Relaxed crystal structures

MnFe5Al6 (C2/m), relaxed in r2SCAN:
{"group": "C2/m", "cell": {"a": 7.078, "b": 4.216, "c": 10.186, "beta": 92.26}, "sites": [["Mn", "2a", 0, 0, 0], ["Fe", "2c", 0, 0, 0.5], ["Fe", "4i", 0.3175, 0, 0.6583], ["Fe", "4i", 0.3294, 0, 0.1603], ["Al", "4i", 0.0073, 0, 0.2537], ["Al", "4i", 0.3342, 0, 0.908], ["Al", "4i", 0.3417, 0, 0.4113]]}
